Relaxed structures: P42/mnm TiO2(110) on Imma Zn2SnO4(001) [spinel (100)]

2 cells of TiO2(110) on 1 of Zn2SnO4(001), with [001] along [100]; the film is strained by +1.2% and −3.9% in the plane and −0.2% along its normal. The learned potential PET-MAD placed the film on the substrate, for up to three pairs of terminations. DFT then relaxed up to 6 Å on each side of the interface, with the rest of the substrate held and the rest of the film rigid, and the same atoms of each slab alone.

The interface (96 O, 12 Sn, 24 Ti and 24 Zn atoms), relaxed in r2SCAN+rVV10:
156
Lattice="5.9844 0 0 0 6.236 0 0 0 60.48" pbc="T T F"
Zn 2.978 4.676 7.71
O 5.98 0.123 7.959
O 5.983 2.992 7.96
O 2.989 0.202 8.148
Zn 1.309 1.557 8.101
Zn 4.669 1.558 8.095
O 2.989 2.913 8.147
Zn 5.981 4.676 8.825
O 1.63 4.675 10.184
O 4.353 4.677 10.187
Sn 2.992 0.018 10.258
O 1.607 1.558 10.26
O 4.376 1.558 10.261
Sn 2.992 3.098 10.257
Zn 0.001 1.558 11.459
O 2.992 3.232 12.291
O 2.992 6.123 12.291
Zn 1.496 4.677 12.385
Zn 4.488 4.677 12.385
O 0 3.224 12.512
O 0 6.13 12.512
Zn 2.992 1.559 13.328
O 1.399 4.677 14.544
O 4.585 4.677 14.544
Sn 0 0 14.55
O 1.399 1.559 14.556
O 4.585 1.559 14.556
Sn 0 3.118 14.55
Zn 2.992 4.677 15.772
O 0 0.106 16.588
O 0 3.013 16.588
Zn 1.496 1.559 16.715
Zn 4.488 1.559 16.715
O 2.992 0.106 16.842
O 2.992 3.013 16.842
Zn 0 4.677 17.658
Sn 2.992 0 18.88
O 1.593 1.559 18.874
O 4.391 1.559 18.874
Sn 2.992 3.118 18.88
O 1.593 4.677 18.886
O 4.391 4.677 18.886
Zn 0 1.559 20.102
O 2.992 3.224 20.918
O 2.992 6.13 20.918
Zn 1.496 4.677 21.045
Zn 4.488 4.677 21.045
O 0 3.224 21.172
O 0 6.13 21.172
Zn 2.992 1.559 21.988
Sn 0 0 23.21
O 1.399 1.559 23.215
O 4.585 1.559 23.215
Sn 0 3.118 23.21
O 1.399 4.677 23.204
O 4.585 4.677 23.204
Zn 2.992 4.677 24.432
O 0 0.106 25.248
O 0 3.013 25.248
Zn 1.496 1.559 25.375
Zn 4.488 1.559 25.375
O 2.992 0.106 25.501
O 2.992 3.013 25.501
Zn 0 4.677 26.318
Sn 2.991 0.001 27.534
O 1.604 1.559 27.506
O 4.378 1.559 27.506
Sn 2.991 3.125 27.542
O 1.601 4.685 27.535
O 4.382 4.685 27.535
Zn 5.984 1.527 28.687
O 2.99 3.231 29.58
O 2.99 6.155 29.578
O 5.983 3.238 29.655
Zn 1.521 4.706 29.721
Zn 4.46 4.705 29.72
O 5.983 6.126 29.777
Zn 2.988 1.573 30.705
Sn 5.981 3.087 31.642
O 1.345 1.568 31.842
O 4.632 1.568 31.84
Sn 5.98 6.225 31.821
O 1.317 4.635 31.896
O 4.661 4.634 31.895
O 5.968 0.29 33.986
O 2.975 0.402 34.011
O 1.424 2.407 35.041
O 4.517 2.407 35.042
Ti 1.522 0.469 35.07
Ti 4.437 0.469 35.066
O 1.515 4.761 35.268
O 4.426 4.761 35.267
Ti 2.97 3.503 35.437
Ti 5.962 3.655 35.471
O 2.969 0.548 36.528
O 5.96 0.484 36.538
O 2.969 3.476 37.233
O 5.961 3.517 37.253
Ti 2.969 0.44 38.419
Ti 5.961 0.425 38.369
O 1.468 1.659 38.526
O 4.469 1.659 38.527
O 1.486 5.419 38.456
O 4.451 5.419 38.456
Ti 1.475 3.54 38.61
Ti 4.463 3.54 38.61
O 2.969 3.548 39.786
O 5.961 3.548 39.786
O 2.969 0.428 40.477
O 5.961 0.428 40.477
Ti 1.472 0.429 41.75
Ti 4.465 0.429 41.75
O 1.472 2.331 41.75
O 4.464 2.331 41.75
Ti 2.968 3.547 41.75
Ti 5.96 3.547 41.75
O 1.473 4.763 41.751
O 4.465 4.763 41.751
O 2.969 0.429 43.024
O 5.961 0.429 43.024
O 2.969 3.546 43.715
O 5.961 3.546 43.715
Ti 2.968 0.429 44.988
Ti 5.96 0.429 44.988
O 1.473 1.645 44.989
O 4.465 1.645 44.989
Ti 1.472 3.547 44.988
Ti 4.465 3.547 44.988
O 1.472 5.449 44.988
O 4.464 5.449 44.988
O 2.969 3.548 46.262
O 5.961 3.548 46.262
O 2.969 0.428 46.953
O 5.961 0.428 46.953
Ti 1.474 0.427 48.105
Ti 4.466 0.427 48.105
O 1.471 2.301 48.271
O 4.463 2.301 48.271
O 1.471 4.789 48.268
O 4.463 4.789 48.268
Ti 2.971 3.545 48.395
Ti 5.963 3.545 48.395
O 2.968 0.427 49.481
O 5.96 0.427 49.481
O 2.966 3.55 50.23
O 5.958 3.55 50.23
Ti 2.974 0.429 51.254
Ti 5.966 0.429 51.254
O 1.479 1.604 51.599
O 4.471 1.604 51.599
O 1.478 5.489 51.612
O 4.47 5.489 51.612
Ti 1.499 3.548 51.744
Ti 4.491 3.548 51.744
O 2.983 3.542 52.79
O 5.975 3.542 52.79

The strained slab of P42/mnm TiO2(110) alone (48 O and 24 Ti atoms), relaxed in r2SCAN+rVV10:
72
Lattice="5.9844 0 0 0 6.236 0 0 0 32" pbc="T T F"
O 1.504 1.839 6.583
O 4.496 1.839 6.583
Ti 0.007 1.843 7.628
Ti 2.999 1.843 7.628
O 0.007 3.787 7.748
O 2.999 3.787 7.748
O 0.007 6.134 7.758
O 2.999 6.134 7.758
Ti 1.503 4.96 8.099
Ti 4.495 4.96 8.099
O 1.503 1.846 9.148
O 4.496 1.846 9.148
O 1.503 4.957 9.878
O 4.495 4.957 9.878
Ti 1.502 1.841 10.983
Ti 4.495 1.841 10.983
O 0.007 0.598 11.111
O 2.999 0.598 11.111
O 0.007 3.083 11.115
O 2.999 3.083 11.115
Ti 0.005 4.958 11.255
Ti 2.997 4.958 11.255
O 1.502 4.96 12.417
O 4.494 4.96 12.417
O 1.502 1.841 13.108
O 4.494 1.841 13.108
Ti 0.006 1.841 14.381
Ti 2.998 1.841 14.381
O 0.005 3.743 14.38
O 2.997 3.743 14.38
Ti 1.502 4.959 14.381
Ti 4.494 4.959 14.381
O 0.006 6.175 14.382
O 2.999 6.175 14.382
O 1.502 1.842 15.654
O 4.494 1.842 15.654
O 1.502 4.959 16.345
O 4.494 4.959 16.345
O 0.005 0.625 17.618
O 2.997 0.625 17.618
Ti 1.502 1.841 17.618
Ti 4.494 1.841 17.618
O 0.006 3.057 17.619
O 2.999 3.057 17.619
Ti 0.006 4.959 17.619
Ti 2.998 4.959 17.619
O 1.502 4.96 18.892
O 4.494 4.96 18.892
O 1.502 1.841 19.583
O 4.494 1.841 19.583
Ti 0.007 1.839 20.735
Ti 2.999 1.839 20.735
O 0.004 3.714 20.901
O 2.997 3.714 20.901
O 0.004 6.202 20.899
O 2.997 6.202 20.899
Ti 1.504 4.957 21.026
Ti 4.497 4.957 21.026
O 1.502 1.839 22.111
O 4.494 1.839 22.111
O 1.499 4.963 22.86
O 4.491 4.963 22.86
Ti 1.507 1.841 23.885
Ti 4.5 1.841 23.885
O 0.011 0.665 24.242
O 3.003 0.665 24.242
O 0.013 3.017 24.23
O 3.005 3.017 24.23
Ti 0.033 4.96 24.374
Ti 3.025 4.96 24.374
O 1.517 4.954 25.421
O 4.509 4.954 25.421

The interface (96 O, 12 Sn, 24 Ti and 24 Zn atoms), relaxed in r2SCAN+rVV10:
156
Lattice="5.9844 0 0 0 6.236 0 0 0 60.48" pbc="T T F"
O 1.316 1.557 7.916
O 4.663 1.557 7.915
O 1.336 4.676 7.854
O 4.644 4.676 7.85
Sn 5.982 3.121 8.063
Sn 5.983 6.23 8.063
Zn 2.992 4.674 9.031
O 5.979 0.104 10.069
Zn 1.52 1.557 10.062
Zn 4.455 1.558 10.058
O 5.981 3.012 10.07
O 2.989 0.082 10.184
O 2.988 3.032 10.185
Zn -0.001 4.676 11.096
O 1.601 1.558 12.23
O 4.383 1.558 12.231
Sn 2.993 3.117 12.235
Sn 2.992 6.235 12.235
O 1.602 4.675 12.276
O 4.38 4.677 12.275
Zn 0 1.559 13.459
O 2.992 3.224 14.275
O 2.992 6.13 14.275
Zn 1.496 4.677 14.402
Zn 4.488 4.677 14.402
O 0 3.224 14.529
O 0 6.13 14.529
Zn 2.992 1.559 15.345
Sn 0 0 16.567
O 1.399 1.559 16.573
O 4.585 1.559 16.573
Sn 0 3.118 16.567
O 1.399 4.677 16.561
O 4.585 4.677 16.561
Zn 2.992 4.677 17.789
O 0 0.106 18.605
O 0 3.013 18.605
Zn 1.496 1.559 18.732
Zn 4.488 1.559 18.732
O 2.992 0.106 18.859
O 2.992 3.013 18.859
Zn 0 4.677 19.675
Sn 2.992 0 20.897
O 1.593 1.559 20.891
O 4.391 1.559 20.891
Sn 2.992 3.118 20.897
O 1.593 4.677 20.902
O 4.391 4.677 20.902
Zn 0 1.559 22.119
O 2.992 3.224 22.935
O 2.992 6.13 22.935
Zn 1.496 4.677 23.061
Zn 4.488 4.677 23.061
O 0 3.224 23.188
O 0 6.13 23.188
Zn 2.992 1.559 24.005
Sn 0 0 25.226
O 1.399 1.559 25.232
O 4.585 1.559 25.232
Sn 0 3.118 25.226
O 1.399 4.677 25.221
O 4.585 4.677 25.221
Zn 2.992 4.677 26.448
O 5.984 0.114 27.259
O 0.001 3.008 27.257
Zn 1.496 1.562 27.389
Zn 4.488 1.563 27.389
O 2.993 0.113 27.51
O 2.991 3.006 27.511
Zn 0 4.677 28.312
Sn 2.993 3.131 29.544
O 1.59 4.675 29.525
O 4.395 4.676 29.525
Sn 2.992 6.232 29.54
O 1.602 1.566 29.564
O 4.383 1.565 29.565
Zn 0.001 1.383 30.793
O 2.993 3.352 31.577
O 2.993 6.107 31.57
Zn 1.413 4.709 31.675
Zn 4.572 4.709 31.675
O 0 6.003 31.847
O 0.001 3.097 31.967
Zn 2.994 1.579 32.488
Ti 0.002 2.425 33.703
O 1.646 1.713 33.887
O 4.342 1.712 33.886
O 0.002 3.907 34.803
O 2.995 3.899 35.001
O 2.995 0.016 35.353
O 0.003 6.224 35.38
Ti 2.995 2.032 35.461
Ti 1.477 5.141 35.538
Ti 4.512 5.141 35.538
O 1.645 2.031 36.694
O 4.344 2.031 36.694
O 1.496 4.933 37.326
O 4.494 4.933 37.326
O 0.003 0.636 38.537
Ti 1.498 1.884 38.519
Ti 4.491 1.884 38.519
O 2.995 0.626 38.597
O 0.003 3.115 38.634
O 2.995 3.122 38.719
Ti 0.003 4.989 38.717
Ti 2.995 4.981 38.703
O 1.499 5.005 39.892
O 4.491 5.005 39.892
O 1.499 1.886 40.583
O 4.491 1.886 40.583
Ti 0.003 1.886 41.856
Ti 2.995 1.886 41.856
O 0.002 3.788 41.856
O 2.994 3.788 41.856
Ti 1.498 5.004 41.856
Ti 4.491 5.004 41.856
O 0.003 6.221 41.857
O 2.995 6.221 41.857
O 1.499 1.887 43.13
O 4.491 1.887 43.13
O 1.499 5.004 43.821
O 4.491 5.004 43.821
O 0.002 0.67 45.094
O 2.994 0.67 45.094
Ti 1.498 1.886 45.094
Ti 4.491 1.886 45.094
O 0.003 3.103 45.095
O 2.995 3.103 45.095
Ti 0.003 5.004 45.094
Ti 2.995 5.004 45.094
O 1.499 5.005 46.367
O 4.491 5.005 46.367
O 1.499 1.886 47.058
O 4.491 1.886 47.058
Ti 0.004 1.884 48.211
Ti 2.996 1.884 48.211
O 0.001 0.011 48.374
O 2.993 0.011 48.374
O 0.001 3.759 48.377
O 2.993 3.759 48.377
Ti 1.501 5.003 48.501
Ti 4.493 5.003 48.501
O 1.498 1.884 49.587
O 4.49 1.884 49.587
O 1.496 5.008 50.335
O 4.488 5.008 50.335
Ti 1.504 1.887 51.36
Ti 4.496 1.887 51.36
O 0.008 0.711 51.718
O 3 0.711 51.718
O 0.009 3.062 51.705
O 3.002 3.062 51.705
Ti 0.029 5.006 51.85
Ti 3.022 5.006 51.85
O 1.513 4.999 52.896
O 4.505 4.999 52.896
